Relaxed structures from a DFT study of Hf on C's site in SiC (P63mc)

They can include metastable forms and reference structures, such as a clean host or a free molecule. Learned potentials proposed many of the starting structures, and made any amorphous part.

A periodic cell (C47HfSi48, atomic moments summing to 0.9 μB), relaxed in r2SCAN:
96
Lattice="0 0 10.0772 9.2335 5.3309 0 0 10.6619 0" pbc="T T T"
Si 1.554 2.665 0.032
Si 0.008 5.334 -0.001
Si 7.702 7.988 0.024
Si 0.005 10.658 0.025
Si 3.093 10.653 -0.001
C 1.549 2.662 1.926
C 0.004 5.327 1.879
C 3.095 5.334 1.869
C 6.159 5.323 1.869
C 1.544 7.978 1.869
C 4.606 7.998 1.861
C 7.698 7.988 1.921
C 0.003 10.655 1.922
C 3.084 10.653 1.879
C 6.15 10.661 1.868
C 4.637 13.326 1.869
C 7.699 13.303 1.861
Si 4.623 4.437 2.507
Si 1.556 4.456 2.492
Si 0.003 7.1 2.506
Si 3.08 7.104 2.507
Si 6.13 7.102 2.483
Si 1.548 9.748 2.495
Si 4.619 9.766 2.507
Si 7.685 9.781 2.495
Si 3.107 12.433 2.492
Si 6.162 12.429 2.507
Si 7.684 15.071 2.483
Si 0.005 1.771 2.741
C 4.631 4.443 4.405
C 1.593 4.582 4.372
C -0.001 7.092 4.404
C 3.071 7.11 4.398
C 5.988 7.084 4.355
C 1.607 9.67 4.38
C 4.61 9.767 4.404
C 7.646 9.871 4.379
C 3.233 12.403 4.373
C 6.16 12.417 4.399
C 7.598 14.957 4.355
Si 7.332 8.148 4.939
Si 9.191 15.589 4.94
Si 1.983 2.914 4.98
Si 6.18 5.335 5.026
Si 3.131 5.38 5.035
Si 1.551 7.935 5.037
Si 4.547 8.009 5.032
Si 3.08 10.65 5.031
Si 6.117 10.688 5.037
Si 9.232 10.655 5.03
Si 7.678 13.247 5.031
Si 4.693 13.335 5.036
Hf 0.066 1.799 5.66
C 0.007 5.345 6.917
C 3.096 5.344 6.923
C 6.146 5.316 6.912
C 1.547 7.978 6.922
C 4.609 7.995 6.919
C 7.657 8.024 6.945
C 0.013 10.6 6.946
C 3.101 10.647 6.917
C 6.152 10.664 6.922
C 4.645 13.323 6.923
C 7.697 13.308 6.919
C 1.615 2.7 6.955
Si -0.001 3.622 7.604
Si 3.132 3.576 7.563
Si 1.557 6.217 7.553
Si 4.626 6.226 7.552
Si 7.652 6.185 7.562
Si 0.008 8.853 7.556
Si 3.079 8.87 7.552
Si 6.142 8.892 7.556
Si 1.607 11.501 7.606
Si 7.691 11.544 7.552
Si 4.633 11.553 7.553
Si 6.173 14.206 7.552
C 1.55 6.209 9.443
C 4.632 6.222 9.44
C 3.079 8.883 9.44
C 7.702 11.538 9.44
C 4.622 11.551 9.443
C 6.174 14.213 9.44
C 0.014 3.549 9.475
C 3.099 3.557 9.459
C 7.708 6.217 9.453
C 0.009 8.875 9.453
C 6.161 8.883 9.453
C 1.55 11.55 9.475
Si 3.096 5.332 10.068
Si 6.163 5.326 10.065
Si 1.545 7.985 10.066
Si 4.618 7.998 10.062
Si 6.157 10.658 10.066
Si 4.635 13.329 10.068
Si 7.705 13.313 10.063

A periodic cell (C47HfSi48, charge +2), relaxed in r2SCAN:
96
Lattice="0 0 10.0772 9.2335 5.3309 0 0 10.6619 0" pbc="T T T"
Si 0.002 5.345 0.003
Si 1.541 7.999 0.019
Si 3.079 10.678 0.003
Si 6.147 10.684 0.019
C 1.747 2.799 1.734
C 0.019 0.033 1.902
C 4.652 2.691 1.883
C 0.009 5.341 1.891
C 3.106 5.37 1.883
C 6.175 5.356 1.922
C 1.537 8.011 1.905
C 4.567 8.048 1.88
C 7.721 8.015 1.902
C 3.08 10.685 1.891
C 6.156 10.673 1.905
C 7.703 13.279 1.88
Si 0.288 1.956 2.184
Si 6.053 7.176 2.438
Si 7.691 15.001 2.439
Si 1.569 4.504 2.506
Si 4.613 4.453 2.532
Si 0.017 7.105 2.535
Si 3.062 7.123 2.538
Si 1.566 9.778 2.546
Si 4.611 9.811 2.535
Si 7.7 9.814 2.546
Si 6.15 12.438 2.538
Si 3.134 12.455 2.506
Hf 8.062 6.446 3.75
C 3.012 1.77 4.389
C 1.489 4.409 4.388
C 4.578 4.434 4.417
C 3.074 7.077 4.427
C 6.112 7.138 4.45
C 1.617 9.687 4.435
C 4.613 9.783 4.425
C 7.647 9.905 4.435
C 6.116 12.472 4.426
C 9.229 12.452 4.425
C 7.686 15.072 4.449
Si 1.349 2.57 4.927
Si 4.56 2.663 5.04
Si 3.036 5.304 5.04
Si 3.087 10.668 5.048
Si 9.232 10.687 5.048
Si 6.059 5.288 5.116
Si 1.555 7.945 5.065
Si 4.574 8.017 5.074
Si 6.107 10.722 5.065
Si 7.68 13.3 5.073
Si 7.582 8.265 5.242
Si 0.165 10.45 5.241
C 1.474 2.641 6.87
C 4.597 2.665 6.915
C 3.055 5.334 6.915
C 1.524 7.989 6.948
C 3.066 10.669 6.933
C 6.13 10.672 6.948
C 9.223 10.668 6.933
C 6.134 5.332 6.962
C 4.592 8.003 6.953
C 7.644 8.036 7.047
C 7.677 13.322 6.953
C 9.231 15.949 7.047
Si 3.055 3.554 7.495
Si 1.54 0.894 7.574
Si 6.135 3.544 7.575
Si 1.528 6.217 7.572
Si 4.587 6.226 7.575
Si 7.679 6.223 7.582
Si 3.053 8.894 7.571
Si 6.102 8.916 7.62
Si 9.228 8.902 7.574
Si 7.679 11.544 7.571
Si 4.598 11.562 7.572
Si 9.223 14.174 7.62
C 3.116 3.59 9.378
C 1.548 0.91 9.458
C 0.012 3.571 9.458
C 6.165 3.566 9.468
C 1.541 6.229 9.464
C 4.62 6.242 9.468
C 7.694 6.233 9.472
C 0 8.878 9.497
C 3.062 8.905 9.459
C 6.138 8.909 9.497
C 7.691 11.547 9.459
C 4.614 11.568 9.464
Si 1.604 2.717 9.967
Si 0.005 0.01 10.062
Si 4.621 2.683 10.065
Si 3.083 5.347 10.065
Si 6.156 5.345 10.074
Si 4.592 8.023 10.07
Si 7.693 8.017 10.062
Si 7.693 13.313 10.07

A periodic cell (C47HfSi48, charge +4, net moment 2 μB), relaxed in HSE06:
96
Lattice="0 0 10.0772 9.2335 5.3309 0 0 10.6619 0" pbc="T T T"
Si 0.021 5.344 0.002
Si 1.563 7.991 0.012
Si 3.102 10.671 0.002
Si 6.165 10.682 0.012
C 1.726 2.772 1.77
C 0.018 0.026 1.889
Si 0.225 1.904 1.938
C 0.023 5.327 1.893
C 3.115 5.357 1.889
C 6.193 5.35 1.929
C 1.546 8.008 1.899
C 7.729 7.996 1.89
C 4.567 8.05 1.87
C 3.088 10.68 1.892
C 6.172 10.659 1.899
C 4.66 13.342 1.889
C 7.718 13.254 1.871
Si 6.035 7.169 2.402
Si 7.688 14.966 2.402
Si 4.62 4.442 2.532
Si 1.577 4.492 2.511
Si 0.036 7.092 2.531
Si 3.068 7.115 2.53
Si 1.583 9.77 2.532
Si 4.623 9.81 2.531
Si 7.715 9.81 2.532
Si 3.141 12.444 2.511
Si 6.159 12.424 2.53
Hf 8.07 6.434 3.689
C 3.044 1.769 4.399
C 1.517 4.414 4.399
C 4.608 4.436 4.417
C 0.016 7.117 4.421
C 3.098 7.083 4.418
C 6.163 7.139 4.438
C 1.621 9.715 4.426
C 4.634 9.78 4.421
C 7.687 9.87 4.426
C 6.146 12.464 4.418
C 7.726 15.092 4.438
Si 1.502 2.642 5.029
Si 4.596 2.663 5.048
Si 3.069 5.312 5.048
Si 6.079 5.284 5.129
Si 0.024 5.357 5.058
Si 1.573 7.94 5.063
Si 4.585 8.021 5.068
Si 3.114 10.666 5.057
Si 6.126 10.716 5.063
Si 7.701 13.284 5.068
Si 7.545 8.279 5.272
Si 0.171 10.386 5.272
C 1.517 2.651 6.912
C 0.013 5.336 6.935
C 3.083 5.336 6.92
C 1.548 7.99 6.94
C 4.62 7.999 6.942
C 3.091 10.667 6.935
C 6.157 10.669 6.94
C 4.625 13.325 6.92
C 7.701 13.325 6.942
C 6.159 5.331 6.965
C 7.683 8.026 7.045
C 0.022 10.633 7.044
Si 3.099 3.564 7.518
Si 0.025 3.581 7.584
Si 1.553 6.217 7.574
Si 4.609 6.227 7.578
Si 7.694 6.216 7.583
Si 0.013 8.829 7.614
Si 3.078 8.891 7.568
Si 6.117 8.92 7.614
Si 7.702 11.543 7.568
Si 1.577 11.554 7.583
Si 4.624 11.56 7.574
Si 6.16 14.201 7.578
C 3.145 3.591 9.397
C 1.564 0.908 9.466
C 0.031 3.563 9.466
C 1.56 6.223 9.463
C 4.639 6.236 9.469
C 7.71 6.226 9.466
C 0.017 8.865 9.487
C 3.078 8.902 9.454
C 6.149 8.906 9.488
C 7.711 11.538 9.454
C 4.632 11.563 9.463
C 6.183 14.223 9.469
Si 1.637 2.719 9.958
Si 7.695 8.016 10.016
Si 0.019 10.649 10.016
Si 3.101 5.347 10.073
Si 6.17 5.337 10.067
Si 4.602 8.017 10.057
Si 4.644 13.336 10.073
Si 7.707 13.301 10.057

A periodic cell (C47HfSi48, charge +3, net moment 1 μB), relaxed in HSE06:
96
Lattice="0 0 10.0772 9.2335 5.3309 0 0 10.6619 0" pbc="T T T"
Si 1.548 7.989 0.014
Si 6.154 10.673 0.014
C 1.76 2.793 1.73
C 0.016 0.03 1.892
C 0.016 5.325 1.889
C 6.186 5.348 1.925
C 3.115 5.363 1.88
C 1.539 8.005 1.902
C 4.564 8.045 1.873
C 7.728 7.996 1.891
C 3.081 10.678 1.889
C 6.164 10.657 1.902
C 4.663 13.343 1.88
C 7.71 13.258 1.874
Si 0.298 1.951 2.155
Si 6.046 7.174 2.403
Si 7.696 14.976 2.404
Si 4.619 4.444 2.528
Si 1.581 4.497 2.498
Si 0.025 7.089 2.53
Si 3.063 7.117 2.529
Si 1.563 9.775 2.534
Si 4.612 9.805 2.529
Si 7.708 9.794 2.533
Si 3.145 12.448 2.498
Si 6.156 12.422 2.528
Hf 8.052 6.426 3.703
C 3.031 1.764 4.385
C 1.506 4.409 4.385
C 4.591 4.427 4.414
C 3.077 7.08 4.417
C 6.128 7.129 4.448
C 1.593 9.715 4.43
C 4.614 9.774 4.419
C 7.672 9.849 4.43
C 9.232 12.436 4.419
C 6.131 12.451 4.417
C 7.698 15.069 4.448
Si 1.432 2.604 4.952
Si 4.579 2.654 5.039
Si 0.008 5.34 5.05
Si 3.049 5.304 5.039
Si 3.09 10.664 5.05
Si 6.066 5.279 5.121
Si 1.551 7.941 5.062
Si 4.569 8.014 5.07
Si 6.114 10.7 5.061
Si 7.686 13.277 5.07
Si 7.518 8.242 5.275
Si 0.124 10.388 5.274
C 1.489 2.636 6.871
C 3.065 5.329 6.912
C 1.529 7.984 6.941
C 4.601 7.994 6.947
C 3.073 10.661 6.93
C 6.14 10.659 6.941
C 9.231 10.657 6.93
C 4.609 13.317 6.912
C 7.685 13.314 6.947
C 6.141 5.322 6.963
C 7.656 8.019 7.054
C 0.001 10.616 7.054
Si 3.072 3.55 7.496
Si 0.007 3.566 7.574
Si 1.536 6.209 7.569
Si 4.594 6.218 7.575
Si 7.678 6.209 7.59
Si 3.059 8.886 7.567
Si 6.104 8.909 7.624
Si 1.553 11.549 7.574
Si 7.687 11.533 7.567
Si 4.607 11.552 7.569
Si 6.143 14.196 7.575
Si 9.229 14.157 7.625
C 3.128 3.582 9.375
C 1.554 0.903 9.455
C 0.021 3.559 9.455
C 1.548 6.22 9.46
C 4.627 6.233 9.466
C 7.699 6.222 9.471
C 0.006 8.868 9.496
C 3.067 8.896 9.454
C 6.144 8.898 9.495
C 7.699 11.535 9.454
C 4.622 11.557 9.46
C 6.173 14.217 9.466
Si 1.617 2.71 9.958
Si 7.7 8.006 10.047
Si 0.011 10.662 10.048
Si 4.629 2.672 10.061
Si 0.01 5.334 10.075
Si 3.09 5.338 10.061
Si 6.162 5.334 10.066
Si 4.594 8.014 10.06
Si 3.086 10.669 10.075
Si 7.699 13.299 10.06

A periodic cell (C47HfSi48, charge +2), relaxed in HSE06:
96
Lattice="0 0 10.0772 9.2335 5.3309 0 0 10.6619 0" pbc="T T T"
Si 6.145 5.323 0.004
Si 4.595 7.995 0.019
Si 3.065 10.655 0.003
Si 4.617 13.326 0.019
C 9.222 15.739 1.731
C 1.516 2.634 1.903
C 4.603 2.659 1.905
C 3.125 5.346 1.881
C 6.153 5.319 1.892
C 1.535 7.951 1.883
C 4.609 7.989 1.904
C 7.694 7.964 1.902
C 3.057 10.649 1.891
C 9.221 10.628 1.925
C 6.083 10.679 1.881
C 7.675 13.282 1.883
Si 9.221 6.761 2.18
Si 1.627 4.494 2.437
Si 7.578 9.825 2.434
Si 4.628 4.427 2.535
Si 3.074 7.11 2.536
Si 6.125 7.081 2.545
Si 1.552 9.713 2.506
Si 4.578 9.758 2.535
Si 3.083 12.413 2.545
Si 6.134 12.442 2.538
Si 9.221 12.433 2.532
Si 7.656 15.044 2.508
Hf 9.216 8.449 3.747
C 4.603 4.441 4.424
C 1.559 4.458 4.45
C 7.7 4.501 4.392
C 3.023 7.122 4.422
C 6.018 7.085 4.434
C 1.513 9.836 4.391
C 4.605 9.77 4.425
C 7.648 9.79 4.447
C 3.192 12.417 4.434
C 6.188 12.455 4.426
C 9.221 12.476 4.418
Si 9.221 5.54 4.932
Si 6.133 5.322 5.048
Si 1.512 8.048 5.038
Si 3.078 10.653 5.048
Si 7.698 13.378 5.039
Si 3.092 5.353 5.072
Si 4.539 8.006 5.063
Si 6.116 10.685 5.073
Si 9.223 10.765 5.116
Si 4.672 13.338 5.063
Si 1.804 2.628 5.242
Si 7.402 7.959 5.249
C 4.616 2.683 6.947
C 6.145 5.339 6.933
C 9.222 5.402 6.873
C 1.528 8.014 6.915
C 4.594 8.014 6.947
C 3.065 10.67 6.933
C 7.682 13.345 6.916
C 1.577 2.691 7.049
C 3.073 5.349 6.952
C 6.137 10.68 6.953
C 9.222 10.679 6.963
C 7.632 8.021 7.054
Si 9.223 14.24 7.494
Si 1.535 0.888 7.576
Si 3.111 3.587 7.62
Si 6.154 3.565 7.571
Si 1.537 6.243 7.575
Si 4.615 6.238 7.57
Si 7.677 6.217 7.577
Si 3.058 8.897 7.571
Si 6.1 8.918 7.623
Si 9.223 8.896 7.582
Si 4.598 11.57 7.57
Si 7.675 11.574 7.575
C 9.224 14.166 9.374
C 3.087 3.561 9.498
C 6.15 3.551 9.464
C 1.534 6.209 9.468
C 4.62 6.227 9.459
C 7.688 6.204 9.461
C 3.063 8.882 9.463
C 6.126 8.893 9.499
C 9.223 8.881 9.473
C 1.525 11.536 9.46
C 7.679 11.54 9.469
C 4.593 11.558 9.459
Si 9.223 15.91 9.964
Si 1.534 2.659 10.062
Si 3.09 5.341 10.069
Si 1.526 7.987 10.064
Si 7.677 7.99 10.061
Si 6.12 10.673 10.07
Si 9.222 10.655 10.074
Si 7.685 13.317 10.064

A periodic cell (C47HfSi48, charge +1, net moment 1 μB), relaxed in HSE06:
96
Lattice="0 0 10.0772 9.2335 5.3309 0 0 10.6619 0" pbc="T T T"
Si 0.011 5.335 0.005
Si 6.173 5.341 0.001
Si 1.55 7.99 0.021
Si 3.087 10.67 0.004
Si 6.155 10.674 0.021
C 1.753 2.789 1.726
C 0.018 5.332 1.892
C 3.117 5.359 1.882
C 6.193 5.353 1.923
C 1.548 7.999 1.907
C 4.576 8.039 1.874
C 7.719 8.022 1.892
C 0.034 10.67 1.892
C 3.088 10.677 1.891
C 6.163 10.668 1.907
C 4.66 13.347 1.882
C 7.711 13.271 1.874
Si 0.272 1.934 2.124
Si 1.578 4.488 2.507
Si 4.63 4.45 2.535
Si 0.025 7.095 2.535
Si 3.074 7.114 2.536
Si 6.062 7.175 2.465
Si 1.57 9.771 2.55
Si 4.618 9.802 2.535
Si 7.708 9.802 2.549
Si 3.137 12.449 2.507
Si 6.159 12.433 2.536
Si 7.705 14.99 2.466
Hf 8.123 6.468 3.753
C 3.02 1.767 4.389
C 1.502 4.397 4.389
C 4.601 4.434 4.419
C 0.005 7.108 4.424
C 3.085 7.068 4.424
C 6.11 7.137 4.429
C 1.616 9.68 4.443
C 4.62 9.778 4.424
C 7.653 9.887 4.443
C 6.126 12.465 4.424
C 7.697 15.051 4.428
Si 1.326 2.542 4.905
Si 4.57 2.662 5.032
Si 0.007 5.341 5.043
Si 3.051 5.293 5.032
Si 3.09 10.663 5.043
Si 6.109 5.304 5.101
Si 1.564 7.938 5.061
Si 4.592 8.006 5.063
Si 6.118 10.713 5.061
Si 7.691 13.301 5.063
Si 7.606 8.228 5.257
Si 0.156 10.47 5.255
C 1.479 2.631 6.867
C 4.609 2.661 6.911
C 0.002 5.329 6.931
C 3.07 5.326 6.912
C 1.536 7.977 6.946
C 4.601 7.999 6.95
C 3.077 10.664 6.931
C 6.137 10.669 6.946
C 7.689 13.312 6.95
C 6.155 5.33 6.955
C 7.647 8.043 7.068
C 0.017 10.597 7.067
Si 3.061 3.544 7.485
Si 0.004 3.564 7.575
Si 1.542 6.207 7.567
Si 4.605 6.218 7.566
Si 7.698 6.221 7.565
Si 0.003 8.828 7.622
Si 3.062 8.887 7.567
Si 6.108 8.915 7.623
Si 1.55 11.548 7.574
Si 7.689 11.535 7.567
Si 4.608 11.558 7.567
Si 6.149 14.206 7.566
C 3.128 3.583 9.369
C 1.56 0.903 9.458
C 0.023 3.564 9.458
C 1.552 6.219 9.463
C 4.631 6.233 9.463
C 7.707 6.226 9.467
C 0.008 8.861 9.498
C 3.068 8.897 9.457
C 6.139 8.903 9.498
C 7.7 11.535 9.457
C 4.623 11.561 9.463
C 6.175 14.221 9.463
Si 1.617 2.711 9.964
Si 4.631 2.678 10.063
Si 3.095 5.337 10.063
Si 4.598 8.014 10.07
Si 7.699 8.011 10.061
Si 0.015 10.659 10.061
Si 7.701 13.303 10.07

A periodic cell (C47HfSi48), relaxed in HSE06:
96
Lattice="0 0 10.0772 9.2335 5.3309 0 0 10.6619 0" pbc="T T T"
Si 1.55 2.662 0.018
Si 7.698 7.995 0.016
Si 0.009 10.651 0.017
C 1.549 2.662 1.904
C 0.008 5.326 1.876
C 3.095 5.332 1.87
C 6.164 5.326 1.876
C 1.547 7.98 1.871
C 4.614 7.996 1.872
C 7.698 7.994 1.9
C 0.007 10.652 1.901
C 3.085 10.657 1.876
C 6.154 10.663 1.871
C 4.635 13.327 1.87
C 7.701 13.311 1.871
Si 1.556 4.446 2.493
Si 4.625 4.438 2.505
Si 0.007 7.1 2.506
Si 3.084 7.103 2.507
Si 6.15 7.107 2.492
Si 1.548 9.755 2.492
Si 4.622 9.769 2.506
Si 7.692 9.776 2.492
Si 3.098 12.438 2.493
Si 6.163 12.433 2.507
Si 7.698 15.086 2.492
Si 0.002 1.77 2.696
C 4.624 4.438 4.403
C 1.596 4.574 4.378
C 0.007 7.104 4.405
C 3.085 7.106 4.397
C 6.023 7.07 4.377
C 1.642 9.667 4.377
C 4.625 9.767 4.406
C 7.663 9.903 4.377
C 3.227 12.409 4.378
C 6.165 12.431 4.397
C 7.604 14.993 4.377
Si 1.969 2.906 5.029
Si 0.013 5.335 5.031
Si 6.152 5.318 5.03
Si 3.129 5.378 5.035
Si 1.569 7.933 5.037
Si 4.561 8.003 5.036
Si 7.245 8.252 5.048
Si 0.004 10.139 5.044
Si 3.094 10.657 5.032
Si 6.123 10.706 5.037
Si 4.691 13.333 5.036
Si 7.68 13.261 5.036
Hf 9.232 7.096 5.475
C 1.592 2.687 6.938
C 0.008 5.333 6.918
C 3.096 5.337 6.924
C 6.154 5.32 6.918
C 1.553 7.975 6.925
C 4.608 7.994 6.924
C 7.655 8.015 6.943
C 0.005 10.603 6.943
C 3.092 10.654 6.918
C 6.152 10.67 6.924
C 4.639 13.326 6.924
C 7.697 13.306 6.925
Si 0.012 3.587 7.575
Si 3.11 3.563 7.555
Si 1.558 6.211 7.557
Si 4.622 6.225 7.558
Si 7.665 6.192 7.581
Si 0.008 8.849 7.556
Si 3.079 8.873 7.557
Si 6.137 8.895 7.556
Si 1.581 11.529 7.575
Si 7.693 11.543 7.558
Si 4.628 11.556 7.557
Si 6.172 14.202 7.558
C 3.095 3.554 9.45
C 1.55 6.207 9.445
C 4.631 6.221 9.445
C 0.009 8.869 9.45
C 3.079 8.882 9.445
C 6.155 8.887 9.449
C 7.701 11.538 9.445
C 4.62 11.552 9.445
C 6.173 14.213 9.445
C 0.009 3.543 9.455
C 7.708 6.217 9.456
C 1.542 11.549 9.454
Si 0.008 5.326 10.069
Si 3.094 5.327 10.067
Si 6.163 5.325 10.07
Si 1.544 7.983 10.067
Si 4.62 7.999 10.068
Si 3.086 10.657 10.069
Si 6.155 10.658 10.067
Si 4.629 13.329 10.067
Si 7.707 13.314 10.068

A periodic cell (C47HfSi48, charge -1, net moment 1 μB), relaxed in HSE06:
96
Lattice="0 0 10.0772 9.2335 5.3309 0 0 10.6619 0" pbc="T T T"
Si 0.012 0.051 0.007
Si 0.006 5.334 0.005
Si 6.166 5.337 0.004
Si 1.542 7.993 0.024
Si 7.745 7.981 0.007
Si 3.084 10.665 0.005
Si 6.154 10.666 0.024
Si 0.161 1.87 1.724
C 1.729 2.775 1.774
C 0.001 5.32 1.896
C 3.102 5.348 1.884
C 6.184 5.346 1.923
C 1.543 7.983 1.909
C 4.559 8.029 1.877
C 7.641 8.043 1.918
C 0.015 10.592 1.917
C 3.07 10.668 1.895
C 6.147 10.672 1.909
C 4.644 13.339 1.885
C 7.695 13.262 1.877
Si 4.62 4.444 2.533
Si 1.562 4.458 2.519
Si 0.012 7.09 2.533
Si 3.067 7.102 2.534
Si 6.048 7.169 2.495
Si 4.608 9.793 2.533
Si 6.145 12.432 2.535
Si 3.103 12.45 2.518
Si 7.696 14.982 2.494
Si 1.551 9.75 2.563
Si 7.68 9.795 2.563
Hf 8.259 6.545 3.714
C 3.039 1.767 4.399
C 1.513 4.415 4.399
C 4.609 4.438 4.418
C 0.005 7.111 4.423
C 3.094 7.071 4.426
C 6.126 7.127 4.419
C 4.623 9.777 4.423
C 6.132 12.472 4.426
C 7.697 15.069 4.419
C 1.619 9.674 4.453
C 7.649 9.893 4.454
Si 1.296 2.526 4.881
Si 4.574 2.664 5.03
Si 0.011 5.342 5.038
Si 3.056 5.296 5.03
Si 3.093 10.665 5.037
Si 6.139 5.321 5.071
Si 1.567 7.938 5.061
Si 4.615 8.001 5.056
Si 6.12 10.716 5.061
Si 7.698 13.323 5.056
Si 7.603 8.214 5.258
Si 0.141 10.476 5.254
C 1.484 2.634 6.87
C 4.608 2.661 6.914
C 0 5.336 6.923
C 3.071 5.325 6.914
C 6.154 5.33 6.935
C 1.537 7.974 6.948
C 4.604 7.997 6.948
C 3.082 10.659 6.923
C 6.136 10.671 6.949
C 7.69 13.316 6.948
C 7.642 8.047 7.076
C 0.017 10.592 7.073
Si 3.053 3.539 7.495
Si 0.006 3.568 7.568
Si 1.54 6.206 7.57
Si 4.608 6.215 7.564
Si 7.695 6.219 7.559
Si 0.003 8.831 7.634
Si 3.064 8.886 7.567
Si 6.11 8.915 7.635
Si 1.554 11.548 7.568
Si 7.689 11.538 7.567
Si 4.606 11.557 7.57
Si 6.148 14.21 7.564
C 0.026 3.593 9.435
C 3.122 3.579 9.377
C 7.676 6.209 9.444
C 1.586 11.553 9.435
C 1.548 6.22 9.466
C 4.625 6.229 9.463
C 0.006 8.865 9.502
C 3.068 8.891 9.458
C 6.141 8.899 9.503
C 7.695 11.539 9.459
C 4.622 11.558 9.466
C 6.168 14.218 9.463
Si 1.591 2.695 9.992
Si 4.619 2.675 10.069
Si 3.088 5.328 10.069
Si 4.604 8.011 10.075
Si 7.701 13.309 10.075

A periodic cell (C47HfSi48, charge -2), relaxed in HSE06:
96
Lattice="0 0 10.0772 9.2335 5.3309 0 0 10.6619 0" pbc="T T T"
Si 0.016 0.062 0.023
Si 0.008 5.335 0.011
Si 6.177 5.343 0.013
Si 1.544 7.994 0.029
Si 4.604 8.012 -0.001
Si 7.755 7.979 0.023
Si 3.086 10.667 0.011
Si 6.155 10.667 0.03
Si 0.157 1.868 1.747
C 1.733 2.777 1.778
C 4.644 2.684 1.887
C 0.002 5.321 1.901
C 3.109 5.345 1.887
C 6.202 5.357 1.932
C 1.55 7.973 1.912
C 4.549 8.027 1.871
C 7.613 8.078 1.925
C 0.032 10.551 1.925
C 3.071 10.667 1.901
C 6.141 10.684 1.911
C 7.688 13.253 1.871
Si 3.103 1.792 2.521
Si 1.565 4.456 2.522
Si 4.634 4.453 2.538
Si 0.011 7.092 2.535
Si 3.07 7.098 2.533
Si 6.048 7.2 2.505
Si 4.609 9.791 2.534
Si 6.143 12.436 2.534
Si 7.723 14.966 2.504
Si 1.551 9.738 2.574
Si 7.669 9.803 2.574
Hf 8.257 6.547 3.689
C 3.045 1.774 4.402
C 1.521 4.416 4.402
C 4.627 4.448 4.422
C 0.01 7.106 4.426
C 3.095 7.075 4.426
C 6.116 7.148 4.413
C 4.621 9.784 4.426
C 6.136 12.471 4.427
C 7.711 15.051 4.413
C 1.616 9.678 4.464
C 7.65 9.889 4.464
Si 1.292 2.524 4.879
Si 4.583 2.673 5.029
Si 0.013 5.338 5.038
Si 3.068 5.299 5.029
Si 3.091 10.67 5.038
Si 6.181 5.345 5.066
Si 1.568 7.942 5.062
Si 4.618 8.004 5.052
Si 6.123 10.714 5.062
Si 7.702 13.325 5.053
Si 7.625 8.18 5.249
Si 0.124 10.51 5.248
C 1.486 2.635 6.873
C 4.612 2.666 6.915
C 0.005 5.337 6.925
C 3.076 5.327 6.916
C 6.163 5.335 6.934
C 4.606 8.002 6.949
C 3.085 10.663 6.925
C 7.695 13.315 6.95
C 1.542 7.972 6.951
C 6.136 10.676 6.951
C 7.644 8.059 7.077
C 0.029 10.588 7.076
Si 3.055 3.541 7.497
Si 7.706 6.226 7.546
Si 0.006 3.571 7.572
Si 6.154 3.556 7.562
Si 1.545 6.207 7.571
Si 4.618 6.217 7.562
Si 0.01 8.832 7.637
Si 3.066 8.89 7.568
Si 6.114 8.919 7.637
Si 1.557 11.547 7.572
Si 7.694 11.538 7.568
Si 4.609 11.562 7.572
C 0.03 3.597 9.438
C 3.121 3.579 9.38
C 7.683 6.213 9.441
C 1.591 11.555 9.438
C 1.553 6.22 9.468
C 4.631 6.229 9.464
C 0.009 8.866 9.505
C 3.069 8.894 9.458
C 6.143 8.901 9.505
C 7.698 11.537 9.459
C 4.625 11.562 9.468
C 6.172 14.223 9.464
Si 1.586 2.693 10.003
Si 4.622 2.68 10.072
Si 3.093 5.329 10.072
Si 7.702 13.309 10.076

A periodic cell (C47HfSi48, charge +1, net moment 1 μB), relaxed in HSE06:
96
Lattice="0 0 10.0772 9.2335 5.3309 0 0 10.6619 0" pbc="T T T"
Si 1.549 2.662 0.029
Si 7.699 7.993 0.031
Si 0.008 10.653 0.03
C 1.546 2.66 1.923
C 0.006 5.33 1.877
C 3.095 5.332 1.867
C 6.159 5.324 1.878
C 1.546 7.98 1.867
C 4.615 7.996 1.868
C 7.705 7.99 1.925
C 0.009 10.659 1.925
C 3.089 10.654 1.877
C 6.153 10.662 1.868
C 4.634 13.327 1.867
C 7.701 13.312 1.868
Si 4.621 4.436 2.503
Si 1.556 4.457 2.484
Si 0.006 7.104 2.504
Si 3.084 7.103 2.5
Si 6.141 7.102 2.488
Si 1.557 9.748 2.487
Si 4.625 9.766 2.504
Si 7.689 9.787 2.488
Si 3.107 12.433 2.484
Si 6.162 12.433 2.5
Si 7.69 15.081 2.487
Si 0.009 1.772 2.716
C 4.622 4.436 4.404
C 1.593 4.577 4.371
C 0.005 7.105 4.405
C 3.083 7.104 4.393
C 6.018 7.073 4.373
C 1.645 9.656 4.373
C 4.626 9.765 4.405
C 7.654 9.909 4.373
C 3.229 12.404 4.371
C 6.162 12.431 4.393
C 7.603 14.988 4.372
Si 1.951 2.894 4.942
Si 0.006 5.34 5.031
Si 6.149 5.317 5.03
Si 3.131 5.38 5.035
Si 1.569 7.925 5.036
Si 4.557 8.003 5.036
Si 7.295 8.226 4.957
Si 0.007 10.185 4.953
Si 3.098 10.648 5.032
Si 6.118 10.708 5.037
Si 4.694 13.334 5.035
Si 7.678 13.257 5.035
Hf 0.007 1.774 5.624
C 1.586 2.683 6.921
C 0.005 5.336 6.919
C 3.091 5.334 6.921
C 6.151 5.319 6.919
C 1.551 7.978 6.923
C 4.61 7.991 6.922
C 7.657 8.011 6.929
C 0.002 10.608 6.927
C 3.093 10.65 6.919
C 6.154 10.667 6.923
C 4.635 13.322 6.921
C 7.695 13.311 6.921
Si 0.008 3.609 7.604
Si 3.114 3.565 7.558
Si 1.555 6.214 7.558
Si 4.618 6.221 7.559
Si 7.647 6.182 7.608
Si 0.006 8.845 7.558
Si 3.082 8.869 7.559
Si 6.132 8.896 7.558
Si 1.598 11.515 7.604
Si 7.692 11.547 7.559
Si 4.629 11.552 7.559
Si 6.166 14.202 7.559
C 1.549 6.208 9.443
C 4.629 6.218 9.443
C 3.081 8.881 9.444
C 7.701 11.54 9.444
C 4.621 11.55 9.443
C 6.17 14.213 9.443
C 0.008 3.546 9.471
C 3.088 3.55 9.451
C 7.706 6.216 9.474
C 0.008 8.877 9.451
C 6.161 8.882 9.452
C 1.545 11.547 9.471
Si 0.007 5.335 10.074
Si 3.091 5.328 10.065
Si 6.155 5.322 10.075
Si 1.545 7.984 10.065
Si 4.619 7.995 10.066
Si 3.093 10.652 10.074
Si 6.156 10.659 10.066
Si 4.63 13.327 10.065
Si 7.703 13.316 10.066
